Relaxed structures from a DFT study of interstitial F at the 1/2⟨111⟩ edge dislocation in Nb (Im-3m)

They can include metastable forms and reference structures, such as a clean host or a free molecule. Learned potentials proposed many of the starting structures, and made any amorphous part.

The defect in the dipole's cell (FNb414), relaxed in PBEsol with the first 234 atoms held:
415
Lattice="32.6508 0 0 0.5205 27.8185 -2.6723 0 0 8.0168" pbc="T T T"
Nb 3.41 17.716 -1.375
Nb 6.192 17.789 -1.361
Nb 11.879 22.409 -1.353
Nb 11.954 26.943 -1.353
Nb 9.033 27.004 -1.351
Nb 8.995 17.804 -1.336
Nb 11.789 17.762 -1.32
Nb 3.279 22.367 -1.34
Nb 6.155 22.422 -1.344
Nb 9.017 22.437 -1.348
Nb 3.171 26.859 -1.346
Nb 6.121 26.969 -1.348
Nb 3.302 5.685 -0.053
Nb 6.39 5.885 -0.086
Nb 0.581 1.146 -0.026
Nb 3.584 1.307 -0.032
Nb 12.477 1.31 0.004
Nb 6.557 1.438 -0.029
Nb 9.505 1.443 -0.002
Nb 21.5 5.403 -0.008
Nb 24.36 5.384 -0.013
Nb 27.224 5.407 -0.016
Nb 18.624 5.462 0.002
Nb 30.104 5.469 -0.021
Nb 0.351 5.561 -0.037
Nb 15.724 5.557 0.021
Nb 12.765 5.692 0.037
Nb 21.573 10.046 -0.038
Nb 24.371 10.016 -0.019
Nb 27.172 10.042 0.006
Nb 18.805 10.137 -0.041
Nb 29.946 10.129 0.016
Nb 16.091 10.279 -0.03
Nb 32.67 10.267 0.012
Nb 2.693 10.448 0
Nb 13.425 10.468 -0.014
Nb 5.356 10.669 -0.003
Nb 10.761 10.688 -0.009
Nb 8.059 10.792 -0.005
Nb 2.559 15.285 -0.034
Nb 13.566 15.306 0.016
Nb 5.293 15.411 -0.029
Nb 10.831 15.423 0.014
Nb 8.061 15.461 -0.008
Nb 2.405 20.04 -0.023
Nb 5.227 20.105 -0.019
Nb 8.063 20.132 -0.009
Nb 10.899 20.116 -0.001
Nb 2.25 24.59 0.007
Nb 5.172 24.683 -0.001
Nb 8.065 24.728 -0.011
Nb 10.952 24.707 -0.021
Nb 9.659 5.895 0.06
Nb 4.67 8.166 1.25
Nb 7.227 8.385 1.241
Nb 32.135 3.3 1.299
Nb 2.482 3.455 1.286
Nb 5.515 3.633 1.29
Nb 8.533 3.694 1.328
Nb 20.587 7.726 1.312
Nb 23.418 7.691 1.316
Nb 26.255 7.699 1.328
Nb 29.085 7.746 1.334
Nb 17.778 7.8 1.318
Nb 31.895 7.833 1.331
Nb 15.009 7.916 1.344
Nb 2.006 7.959 1.305
Nb 31.684 12.628 1.341
Nb 1.711 12.812 1.332
Nb 15.299 12.77 1.318
Nb 4.395 12.996 1.317
Nb 12.624 12.958 1.338
Nb 7.131 13.103 1.322
Nb 9.905 13.091 1.343
Nb 1.579 17.634 1.296
Nb 4.333 17.747 1.3
Nb 7.125 17.8 1.319
Nb 9.928 17.796 1.343
Nb 4.239 22.39 1.33
Nb 7.11 22.431 1.327
Nb 9.97 22.432 1.323
Nb 1.178 26.762 1.334
Nb 4.16 26.903 1.324
Nb 12.938 26.906 1.319
Nb 7.095 26.991 1.324
Nb 10.002 26.994 1.32
Nb 14.587 3.4 1.363
Nb 11.556 3.588 1.361
Nb 12.324 8.103 1.392
Nb 9.76 8.363 1.449
Nb 12.713 17.734 1.354
Nb 1.583 1.199 2.643
Nb 4.579 1.356 2.639
Nb 7.54 1.46 2.65
Nb 31.067 5.497 2.647
Nb 1.327 5.598 2.631
Nb 4.307 5.744 2.611
Nb 7.445 5.911 2.619
Nb 22.504 10.029 2.639
Nb 19.723 10.1 2.63
Nb 16.988 10.227 2.637
Nb 0.761 15.171 2.644
Nb 3.465 15.334 2.638
Nb 6.213 15.436 2.649
Nb 3.344 20.066 2.65
Nb 11.918 24.685 2.648
Nb 13.477 1.254 2.675
Nb 10.491 1.409 2.674
Nb 19.585 5.438 2.669
Nb 22.454 5.392 2.662
Nb 25.314 5.388 2.658
Nb 28.182 5.424 2.655
Nb 16.697 5.521 2.687
Nb 13.761 5.641 2.702
Nb 10.708 5.841 2.738
Nb 25.306 10.019 2.662
Nb 28.101 10.064 2.683
Nb 30.86 10.171 2.688
Nb 0.913 10.322 2.68
Nb 14.311 10.4 2.653
Nb 3.578 10.52 2.668
Nb 11.655 10.622 2.663
Nb 6.257 10.727 2.669
Nb 8.96 10.781 2.669
Nb 11.748 15.392 2.689
Nb 8.987 15.458 2.673
Nb 6.172 20.118 2.656
Nb 9.008 20.131 2.667
Nb 11.842 20.102 2.672
Nb 3.228 24.626 2.676
Nb 6.139 24.705 2.668
Nb 9.026 24.729 2.659
Nb 5.519 8.267 3.889
Nb 30.165 3.218 3.98
Nb 0.478 3.348 3.967
Nb 15.587 3.345 4.031
Nb 3.492 3.516 3.958
Nb 12.568 3.525 4.036
Nb 6.523 3.672 3.973
Nb 9.539 3.677 4.014
Nb 21.529 7.71 3.985
Nb 24.364 7.689 3.992
Nb 27.2 7.711 4.003
Nb 18.711 7.77 3.987
Nb 30.025 7.771 4.008
Nb 0.172 7.871 3.996
Nb 15.926 7.873 4.006
Nb 2.905 8.016 3.965
Nb 13.208 8.029 4.043
Nb 8.07 8.384 3.988
Nb 16.19 12.708 3.986
Nb 32.579 12.689 4.011
Nb 2.602 12.876 4
Nb 13.518 12.897 4.004
Nb 5.299 13.046 3.986
Nb 8.057 13.111 4.001
Nb 10.819 13.059 4.019
Nb 2.492 17.678 3.969
Nb 5.261 17.772 3.977
Nb 8.06 17.805 4
Nb 10.86 17.782 4.021
Nb 2.317 22.342 4.008
Nb 5.198 22.408 4.001
Nb 8.063 22.436 3.999
Nb 10.923 22.423 3.994
Nb 2.176 26.812 4.002
Nb 5.144 26.94 3.997
Nb 8.065 27.003 3.995
Nb 10.976 26.972 3.992
Nb 10.613 8.295 4.126
Nb 32.231 1.093 5.322
Nb 2.585 1.254 5.315
Nb 5.571 1.402 5.312
Nb 11.483 1.362 5.349
Nb 8.523 1.462 5.334
Nb 20.543 5.418 5.339
Nb 23.407 5.386 5.333
Nb 26.268 5.395 5.329
Nb 29.142 5.445 5.326
Nb 32.032 5.528 5.313
Nb 2.31 5.639 5.299
Nb 5.342 5.82 5.266
Nb 23.437 10.02 5.318
Nb 26.24 10.027 5.343
Nb 20.645 10.069 5.304
Nb 17.893 10.18 5.306
Nb 15.199 10.337 5.321
Nb 1.804 10.383 5.349
Nb 12.541 10.544 5.335
Nb 4.464 10.599 5.34
Nb 9.86 10.743 5.339
Nb 7.158 10.771 5.339
Nb 1.658 15.23 5.313
Nb 4.376 15.377 5.312
Nb 7.136 15.454 5.328
Nb 4.285 20.088 5.324
Nb 7.117 20.128 5.332
Nb 9.954 20.126 5.343
Nb 4.203 24.656 5.346
Nb 7.102 24.72 5.337
Nb 9.988 24.722 5.328
Nb 17.661 5.49 5.352
Nb 14.746 5.596 5.37
Nb 11.752 5.76 5.393
Nb 8.58 5.912 5.356
Nb 29.026 10.093 5.359
Nb 31.768 10.217 5.36
Nb 9.91 15.445 5.353
Nb 12.66 15.353 5.362
Nb 31.147 3.257 6.648
Nb 1.477 3.4 6.634
Nb 4.504 3.579 6.631
Nb 3.794 8.084 6.621
Nb 6.368 8.347 6.551
Nb 13.58 3.459 6.709
Nb 10.547 3.64 6.699
Nb 7.53 3.692 6.659
Nb 19.647 7.746 6.658
Nb 22.473 7.699 6.658
Nb 25.31 7.691 6.669
Nb 28.143 7.726 6.677
Nb 16.848 7.834 6.669
Nb 30.961 7.8 6.679
Nb 1.093 7.912 6.66
Nb 14.101 7.968 6.701
Nb 8.903 8.386 6.742
Nb 30.786 12.571 6.689
Nb 0.82 12.751 6.68
Nb 14.409 12.833 6.669
Nb 3.497 12.938 6.667
Nb 11.725 13.014 6.689
Nb 6.211 13.083 6.66
Nb 8.982 13.107 6.681
Nb 11.458 8.194 6.768
Nb 25.282 17.026 -1.38
Nb 27.984 17.194 -1.384
Nb 30.645 17.408 -1.385
Nb 0.676 17.582 -1.382
Nb 27.153 21.982 -1.357
Nb 30.158 22.169 -1.355
Nb 22.586 17.093 -1.347
Nb 19.913 17.312 -1.327
Nb 17.246 17.501 -1.317
Nb 14.543 17.653 -1.313
Nb 23.794 21.915 -1.329
Nb 20.56 22.096 -1.328
Nb 17.608 22.24 -1.339
Nb 14.74 22.341 -1.344
Nb 33.053 22.282 -1.342
Nb 23.891 26.362 -1.342
Nb 26.842 26.407 -1.339
Nb 20.915 26.485 -1.339
Nb 29.829 26.558 -1.335
Nb 17.91 26.657 -1.347
Nb 32.834 26.717 -1.337
Nb 14.914 26.818 -1.349
Nb 24.412 19.393 -0.06
Nb 21.861 19.588 -0.086
Nb 24.353 0.813 -0.004
Nb 21.44 0.859 -0.003
Nb 27.266 0.871 -0.015
Nb 18.481 0.987 0.003
Nb 30.231 0.997 -0.017
Nb 15.48 1.149 0.004
Nb 24.37 14.695 -0.026
Nb 21.62 14.774 -0.031
Nb 27.137 14.754 -0.01
Nb 18.931 14.948 -0.011
Nb 29.843 14.919 -0.024
Nb 16.258 15.134 0.005
Nb 32.518 15.107 -0.029
Nb 26.968 19.521 0.024
Nb 19.225 19.817 0.002
Nb 29.569 19.772 -0.03
Nb 32.276 19.927 -0.029
Nb 16.49 19.952 0.014
Nb 13.71 20.057 0.011
Nb 25.92 24.137 -0.021
Nb 22.853 24.183 -0.022
Nb 19.788 24.334 -0.004
Nb 28.953 24.307 -0.004
Nb 16.79 24.512 -0.018
Nb 31.945 24.469 0.009
Nb 13.851 24.63 -0.019
Nb 25.371 21.865 1.209
Nb 20.504 3.146 1.342
Nb 23.397 3.097 1.33
Nb 26.278 3.11 1.318
Nb 29.185 3.184 1.31
Nb 20.688 12.44 1.296
Nb 23.444 12.359 1.307
Nb 26.222 12.371 1.33
Nb 28.976 12.468 1.344
Nb 17.976 12.587 1.304
Nb 23.472 17.034 1.318
Nb 26.192 17.058 1.286
Nb 20.795 17.234 1.339
Nb 28.879 17.267 1.293
Nb 18.138 17.441 1.349
Nb 31.535 17.469 1.289
Nb 21.487 22.038 1.302
Nb 28.227 22.056 1.316
Nb 18.583 22.193 1.325
Nb 31.114 22.211 1.325
Nb 1.357 22.312 1.331
Nb 15.705 22.313 1.332
Nb 12.83 22.391 1.325
Nb 21.932 26.423 1.335
Nb 24.871 26.361 1.347
Nb 27.83 26.45 1.34
Nb 18.923 26.595 1.324
Nb 30.83 26.614 1.339
Nb 15.911 26.766 1.324
Nb 17.572 3.252 1.351
Nb 15.45 17.607 1.359
F 23.445 21.881 2.327
Nb 22.528 14.728 2.642
Nb 30.734 14.984 2.646
Nb 22.696 19.45 2.567
Nb 30.45 19.834 2.646
Nb 0.548 19.972 2.643
Nb 22.414 0.832 2.669
Nb 25.319 0.815 2.668
Nb 19.472 0.939 2.675
Nb 28.247 0.905 2.66
Nb 31.229 1.046 2.654
Nb 16.481 1.091 2.678
Nb 25.303 14.696 2.652
Nb 28.048 14.8 2.659
Nb 19.819 14.881 2.656
Nb 17.15 15.071 2.673
Nb 14.467 15.251 2.685
Nb 25.268 19.34 2.675
Nb 27.79 19.641 2.671
Nb 20.116 19.747 2.661
Nb 17.412 19.91 2.681
Nb 14.642 20.026 2.686
Nb 23.86 24.127 2.679
Nb 26.903 24.155 2.686
Nb 20.794 24.276 2.673
Nb 29.949 24.367 2.686
Nb 17.787 24.459 2.654
Nb 32.938 24.511 2.679
Nb 14.829 24.595 2.655
Nb 21.472 3.123 4.008
Nb 24.357 3.094 3.998
Nb 27.244 3.131 3.985
Nb 18.556 3.208 4.019
Nb 21.603 12.404 3.971
Nb 24.373 12.351 3.985
Nb 27.145 12.396 4.009
Nb 18.875 12.532 3.973
Nb 29.884 12.516 4.017
Nb 24.381 17.012 3.972
Nb 27.098 17.116 3.96
Nb 21.681 17.152 4.003
Nb 29.757 17.342 3.963
Nb 19.02 17.37 4.018
Nb 32.425 17.53 3.961
Nb 16.351 17.553 4.029
Nb 13.63 17.695 4.03
Nb 19.554 22.148 4.025
Nb 29.173 22.12 4.015
Nb 32.087 22.247 4.004
Nb 16.664 22.278 4.01
Nb 13.788 22.367 3.999
Nb 22.905 26.404 3.997
Nb 25.831 26.365 4.003
Nb 19.918 26.544 3.997
Nb 28.817 26.496 4.008
Nb 16.91 26.714 3.995
Nb 31.83 26.664 4.008
Nb 13.921 26.866 3.994
Nb 26.179 21.895 4.058
Nb 22.475 21.958 4.243
Nb 23.552 19.436 5.231
Nb 23.384 0.825 5.341
Nb 26.29 0.84 5.334
Nb 20.459 0.895 5.341
Nb 29.236 0.948 5.33
Nb 17.482 1.036 5.348
Nb 14.477 1.202 5.349
Nb 23.453 14.705 5.314
Nb 26.223 14.717 5.333
Nb 20.719 14.827 5.321
Nb 28.943 14.861 5.327
Nb 18.039 15.008 5.342
Nb 31.626 15.045 5.317
Nb 20.973 19.647 5.312
Nb 28.669 19.709 5.323
Nb 31.363 19.882 5.313
Nb 1.478 20.006 5.316
Nb 12.775 20.079 5.349
Nb 24.865 24.102 5.323
Nb 27.936 24.234 5.344
Nb 18.777 24.407 5.335
Nb 15.807 24.557 5.326
Nb 12.881 24.662 5.322
Nb 15.365 15.193 5.355
Nb 26.095 19.443 5.382
Nb 18.314 19.864 5.352
Nb 15.567 19.989 5.358
Nb 21.806 24.232 5.367
Nb 30.962 24.42 5.353
Nb 1.277 24.556 5.35
Nb 22.523 12.377 6.646
Nb 19.779 12.484 6.642
Nb 22.434 3.105 6.679
Nb 25.316 3.099 6.667
Nb 19.531 3.177 6.69
Nb 28.212 3.153 6.656
Nb 16.582 3.299 6.699
Nb 25.299 12.357 6.667
Nb 28.062 12.428 6.686
Nb 17.081 12.647 6.654

The defect in the dipole's cell (FNb414), relaxed in PBEsol with the first 230 atoms held:
415
Lattice="32.6508 0 0 0.5205 27.8185 -2.6723 0 0 8.0168" pbc="T T T"
Nb 6.192 17.789 -1.361
Nb 11.879 22.409 -1.353
Nb 14.924 26.809 -1.356
Nb 11.954 26.943 -1.353
Nb 9.033 27.004 -1.351
Nb 14.547 17.658 -1.321
Nb 8.995 17.804 -1.336
Nb 11.789 17.762 -1.32
Nb 6.155 22.422 -1.344
Nb 9.017 22.437 -1.348
Nb 3.171 26.859 -1.346
Nb 6.121 26.969 -1.348
Nb 3.302 5.685 -0.053
Nb 6.39 5.885 -0.086
Nb 0.581 1.146 -0.026
Nb 15.481 1.141 0.003
Nb 3.584 1.307 -0.032
Nb 12.477 1.31 0.004
Nb 6.557 1.438 -0.029
Nb 9.505 1.443 -0.002
Nb 21.5 5.403 -0.008
Nb 24.36 5.384 -0.013
Nb 27.224 5.407 -0.016
Nb 18.624 5.462 0.002
Nb 30.104 5.469 -0.021
Nb 0.351 5.561 -0.037
Nb 15.724 5.557 0.021
Nb 12.765 5.692 0.037
Nb 21.573 10.046 -0.038
Nb 18.805 10.137 -0.041
Nb 29.946 10.129 0.016
Nb 16.091 10.279 -0.03
Nb 32.67 10.267 0.012
Nb 2.693 10.448 0
Nb 13.425 10.468 -0.014
Nb 5.356 10.669 -0.003
Nb 10.761 10.688 -0.009
Nb 8.059 10.792 -0.005
Nb 2.559 15.285 -0.034
Nb 13.566 15.306 0.016
Nb 5.293 15.411 -0.029
Nb 10.831 15.423 0.014
Nb 8.061 15.461 -0.008
Nb 5.227 20.105 -0.019
Nb 8.063 20.132 -0.009
Nb 10.899 20.116 -0.001
Nb 13.72 20.061 -0.001
Nb 13.863 24.626 -0.031
Nb 5.172 24.683 -0.001
Nb 8.065 24.728 -0.011
Nb 10.952 24.707 -0.021
Nb 9.659 5.895 0.06
Nb 4.67 8.166 1.25
Nb 7.227 8.385 1.241
Nb 17.57 3.249 1.349
Nb 32.135 3.3 1.299
Nb 2.482 3.455 1.286
Nb 5.515 3.633 1.29
Nb 8.533 3.694 1.328
Nb 20.587 7.726 1.312
Nb 23.418 7.691 1.316
Nb 26.255 7.699 1.328
Nb 29.085 7.746 1.334
Nb 17.778 7.8 1.318
Nb 31.895 7.833 1.331
Nb 15.009 7.916 1.344
Nb 2.006 7.959 1.305
Nb 1.711 12.812 1.332
Nb 15.299 12.77 1.318
Nb 4.395 12.996 1.317
Nb 12.624 12.958 1.338
Nb 7.131 13.103 1.322
Nb 9.905 13.091 1.343
Nb 4.333 17.747 1.3
Nb 7.125 17.8 1.319
Nb 9.928 17.796 1.343
Nb 4.239 22.39 1.33
Nb 7.11 22.431 1.327
Nb 9.97 22.432 1.323
Nb 12.837 22.391 1.317
Nb 4.16 26.903 1.324
Nb 12.938 26.906 1.319
Nb 7.095 26.991 1.324
Nb 10.002 26.994 1.32
Nb 14.587 3.4 1.363
Nb 11.556 3.588 1.361
Nb 12.324 8.103 1.392
Nb 9.76 8.363 1.449
Nb 12.713 17.734 1.354
Nb 1.583 1.199 2.643
Nb 4.579 1.356 2.639
Nb 7.54 1.46 2.65
Nb 31.067 5.497 2.647
Nb 1.327 5.598 2.631
Nb 4.307 5.744 2.611
Nb 7.445 5.911 2.619
Nb 22.504 10.029 2.639
Nb 19.723 10.1 2.63
Nb 16.988 10.227 2.637
Nb 3.465 15.334 2.638
Nb 6.213 15.436 2.649
Nb 11.918 24.685 2.648
Nb 16.484 1.085 2.673
Nb 13.477 1.254 2.675
Nb 10.491 1.409 2.674
Nb 19.585 5.438 2.669
Nb 22.454 5.392 2.662
Nb 25.314 5.388 2.658
Nb 28.182 5.424 2.655
Nb 16.697 5.521 2.687
Nb 13.761 5.641 2.702
Nb 10.708 5.841 2.738
Nb 28.101 10.064 2.683
Nb 30.86 10.171 2.688
Nb 0.913 10.322 2.68
Nb 14.311 10.4 2.653
Nb 3.578 10.52 2.668
Nb 11.655 10.622 2.663
Nb 6.257 10.727 2.669
Nb 8.96 10.781 2.669
Nb 14.467 15.253 2.684
Nb 11.748 15.392 2.689
Nb 8.987 15.458 2.673
Nb 6.172 20.118 2.656
Nb 9.008 20.131 2.667
Nb 11.842 20.102 2.672
Nb 6.139 24.705 2.668
Nb 9.026 24.729 2.659
Nb 5.519 8.267 3.889
Nb 18.552 3.208 4.018
Nb 0.478 3.348 3.967
Nb 15.587 3.345 4.031
Nb 3.492 3.516 3.958
Nb 12.568 3.525 4.036
Nb 6.523 3.672 3.973
Nb 9.539 3.677 4.014
Nb 21.529 7.71 3.985
Nb 24.364 7.689 3.992
Nb 27.2 7.711 4.003
Nb 18.711 7.77 3.987
Nb 30.025 7.771 4.008
Nb 0.172 7.871 3.996
Nb 15.926 7.873 4.006
Nb 2.905 8.016 3.965
Nb 13.208 8.029 4.043
Nb 8.07 8.384 3.988
Nb 16.19 12.708 3.986
Nb 2.602 12.876 4
Nb 13.518 12.897 4.004
Nb 5.299 13.046 3.986
Nb 8.057 13.111 4.001
Nb 10.819 13.059 4.019
Nb 13.632 17.699 4.026
Nb 5.261 17.772 3.977
Nb 8.06 17.805 4
Nb 10.86 17.782 4.021
Nb 5.198 22.408 4.001
Nb 8.063 22.436 3.999
Nb 10.923 22.423 3.994
Nb 13.797 22.369 3.985
Nb 5.144 26.94 3.997
Nb 13.928 26.86 3.991
Nb 8.065 27.003 3.995
Nb 10.976 26.972 3.992
Nb 10.613 8.295 4.126
Nb 14.479 1.197 5.348
Nb 2.585 1.254 5.315
Nb 5.571 1.402 5.312
Nb 11.483 1.362 5.349
Nb 8.523 1.462 5.334
Nb 20.543 5.418 5.339
Nb 23.407 5.386 5.333
Nb 26.268 5.395 5.329
Nb 29.142 5.445 5.326
Nb 32.032 5.528 5.313
Nb 2.31 5.639 5.299
Nb 5.342 5.82 5.266
Nb 20.645 10.069 5.304
Nb 17.893 10.18 5.306
Nb 15.199 10.337 5.321
Nb 1.804 10.383 5.349
Nb 12.541 10.544 5.335
Nb 4.464 10.599 5.34
Nb 9.86 10.743 5.339
Nb 7.158 10.771 5.339
Nb 4.376 15.377 5.312
Nb 7.136 15.454 5.328
Nb 4.285 20.088 5.324
Nb 7.117 20.128 5.332
Nb 9.954 20.126 5.343
Nb 12.782 20.083 5.344
Nb 4.203 24.656 5.346
Nb 7.102 24.72 5.337
Nb 9.988 24.722 5.328
Nb 12.888 24.658 5.317
Nb 17.661 5.49 5.352
Nb 14.746 5.596 5.37
Nb 11.752 5.76 5.393
Nb 8.58 5.912 5.356
Nb 29.026 10.093 5.359
Nb 31.768 10.217 5.36
Nb 15.363 15.196 5.351
Nb 9.91 15.445 5.353
Nb 12.66 15.353 5.362
Nb 31.147 3.257 6.648
Nb 1.477 3.4 6.634
Nb 4.504 3.579 6.631
Nb 3.794 8.084 6.621
Nb 6.368 8.347 6.551
Nb 16.581 3.294 6.699
Nb 13.58 3.459 6.709
Nb 10.547 3.64 6.699
Nb 7.53 3.692 6.659
Nb 19.647 7.746 6.658
Nb 22.473 7.699 6.658
Nb 25.31 7.691 6.669
Nb 28.143 7.726 6.677
Nb 16.848 7.834 6.669
Nb 30.961 7.8 6.679
Nb 1.093 7.912 6.66
Nb 14.101 7.968 6.701
Nb 8.903 8.386 6.742
Nb 17.082 12.647 6.652
Nb 0.82 12.751 6.68
Nb 14.409 12.833 6.669
Nb 3.497 12.938 6.667
Nb 11.725 13.014 6.689
Nb 6.211 13.083 6.66
Nb 8.982 13.107 6.681
Nb 11.458 8.194 6.768
Nb 25.287 17.001 -1.354
Nb 28.006 17.174 -1.368
Nb 30.662 17.4 -1.379
Nb 0.682 17.58 -1.385
Nb 3.414 17.714 -1.378
Nb 23.476 21.933 -1.378
Nb 27.277 21.988 -1.407
Nb 20.556 22.103 -1.371
Nb 17.644 22.24 -1.36
Nb 30.168 22.164 -1.354
Nb 14.753 22.338 -1.358
Nb 23.899 26.364 -1.351
Nb 20.917 26.493 -1.358
Nb 17.913 26.656 -1.359
Nb 22.581 17.105 -1.338
Nb 19.914 17.316 -1.335
Nb 17.253 17.505 -1.324
Nb 33.051 22.285 -1.349
Nb 3.282 22.369 -1.346
Nb 26.836 26.406 -1.323
Nb 29.821 26.547 -1.333
Nb 32.83 26.715 -1.341
F 25.353 21.337 -0.35
Nb 21.875 19.591 -0.069
Nb 24.358 0.818 -0.016
Nb 21.441 0.866 -0.008
Nb 27.271 0.863 -0.012
Nb 18.479 0.988 -0.005
Nb 30.23 0.991 -0.019
Nb 24.368 10.01 -0.02
Nb 27.172 10.038 0.006
Nb 24.368 14.685 -0.021
Nb 27.142 14.739 -0.004
Nb 21.617 14.774 -0.027
Nb 18.93 14.948 -0.009
Nb 29.849 14.912 -0.017
Nb 16.258 15.136 0.002
Nb 32.522 15.104 -0.029
Nb 24.399 19.334 -0.048
Nb 27.004 19.469 0.04
Nb 19.24 19.813 -0.014
Nb 29.567 19.771 -0.012
Nb 32.283 19.928 -0.03
Nb 2.415 20.04 -0.032
Nb 16.504 19.956 -0.001
Nb 22.821 24.166 -0.008
Nb 25.879 24.174 0.017
Nb 19.794 24.347 -0.032
Nb 28.919 24.271 0.009
Nb 16.804 24.502 -0.032
Nb 31.941 24.466 0.007
Nb 2.255 24.594 0
Nb 20.503 3.147 1.337
Nb 23.398 3.095 1.325
Nb 26.283 3.112 1.317
Nb 29.187 3.183 1.308
Nb 20.687 12.441 1.297
Nb 23.444 12.357 1.308
Nb 26.223 12.364 1.332
Nb 28.977 12.465 1.346
Nb 17.976 12.588 1.305
Nb 31.686 12.624 1.341
Nb 23.476 17.03 1.329
Nb 26.197 17.043 1.297
Nb 20.792 17.235 1.338
Nb 28.886 17.257 1.297
Nb 18.143 17.442 1.348
Nb 31.545 17.467 1.292
Nb 1.587 17.631 1.288
Nb 21.57 22.038 1.324
Nb 18.612 22.197 1.318
Nb 31.124 22.206 1.333
Nb 1.365 22.316 1.326
Nb 15.714 22.307 1.313
Nb 21.909 26.448 1.311
Nb 24.887 26.368 1.313
Nb 27.824 26.443 1.337
Nb 18.91 26.603 1.312
Nb 30.821 26.602 1.336
Nb 1.179 26.765 1.328
Nb 15.913 26.762 1.315
Nb 15.456 17.609 1.353
Nb 28.166 22.049 1.362
Nb 24.647 21.925 1.632
Nb 22.528 14.737 2.643
Nb 0.765 15.167 2.641
Nb 22.713 19.493 2.576
Nb 30.463 19.831 2.649
Nb 0.557 19.969 2.637
Nb 3.351 20.066 2.645
Nb 20.789 24.288 2.643
Nb 17.789 24.458 2.635
Nb 14.833 24.591 2.64
Nb 22.417 0.84 2.659
Nb 25.326 0.832 2.656
Nb 19.474 0.937 2.664
Nb 28.254 0.903 2.658
Nb 31.228 1.04 2.651
Nb 25.304 10.013 2.661
Nb 25.298 14.69 2.655
Nb 28.048 14.796 2.666
Nb 19.822 14.887 2.659
Nb 30.74 14.978 2.651
Nb 17.15 15.074 2.673
Nb 25.257 19.386 2.678
Nb 27.816 19.617 2.693
Nb 20.125 19.752 2.651
Nb 17.421 19.912 2.668
Nb 14.65 20.027 2.673
Nb 26.872 24.15 2.673
Nb 23.822 24.171 2.702
Nb 29.937 24.341 2.671
Nb 32.94 24.513 2.674
Nb 3.234 24.63 2.672
Nb 21.471 3.124 4.008
Nb 24.359 3.094 3.996
Nb 27.248 3.13 3.987
Nb 30.164 3.217 3.978
Nb 24.369 12.349 3.989
Nb 21.602 12.406 3.97
Nb 27.144 12.391 4.012
Nb 18.875 12.536 3.973
Nb 29.883 12.515 4.018
Nb 32.581 12.686 4.011
Nb 24.381 17.009 3.993
Nb 27.095 17.1 3.96
Nb 21.688 17.174 4.013
Nb 29.77 17.338 3.965
Nb 19.033 17.383 4.019
Nb 32.436 17.527 3.96
Nb 16.357 17.559 4.024
Nb 2.498 17.675 3.964
Nb 22.599 21.965 3.974
Nb 29.145 22.111 3.994
Nb 19.575 22.156 3.978
Nb 32.098 22.248 3.99
Nb 2.326 22.345 3.997
Nb 16.672 22.275 3.984
Nb 22.904 26.402 3.989
Nb 25.861 26.374 4.004
Nb 19.916 26.548 3.984
Nb 28.826 26.492 4.008
Nb 16.914 26.71 3.987
Nb 31.827 26.659 4.005
Nb 2.178 26.815 3.999
Nb 25.983 21.905 4.092
Nb 23.39 0.821 5.329
Nb 26.299 0.841 5.333
Nb 20.461 0.901 5.336
Nb 29.237 0.945 5.327
Nb 17.481 1.039 5.342
Nb 32.229 1.095 5.32
Nb 23.434 10.015 5.316
Nb 26.239 10.022 5.343
Nb 23.445 14.702 5.317
Nb 26.218 14.71 5.336
Nb 20.722 14.834 5.323
Nb 28.951 14.853 5.334
Nb 18.041 15.014 5.34
Nb 31.632 15.041 5.317
Nb 1.66 15.227 5.311
Nb 23.606 19.452 5.25
Nb 21.026 19.691 5.302
Nb 28.697 19.697 5.344
Nb 18.339 19.87 5.338
Nb 31.375 19.885 5.312
Nb 1.484 20.008 5.311
Nb 15.58 19.995 5.346
Nb 21.806 24.225 5.32
Nb 27.919 24.228 5.335
Nb 18.783 24.408 5.307
Nb 30.949 24.411 5.344
Nb 15.813 24.547 5.314
Nb 1.272 24.557 5.345
Nb 26.154 19.355 5.354
Nb 24.854 24.131 5.364
Nb 22.519 12.377 6.645
Nb 19.778 12.486 6.642
Nb 22.436 3.108 6.675
Nb 25.32 3.099 6.665
Nb 19.531 3.177 6.685
Nb 28.215 3.155 6.655
Nb 25.295 12.351 6.671
Nb 28.062 12.423 6.687
Nb 30.787 12.567 6.688
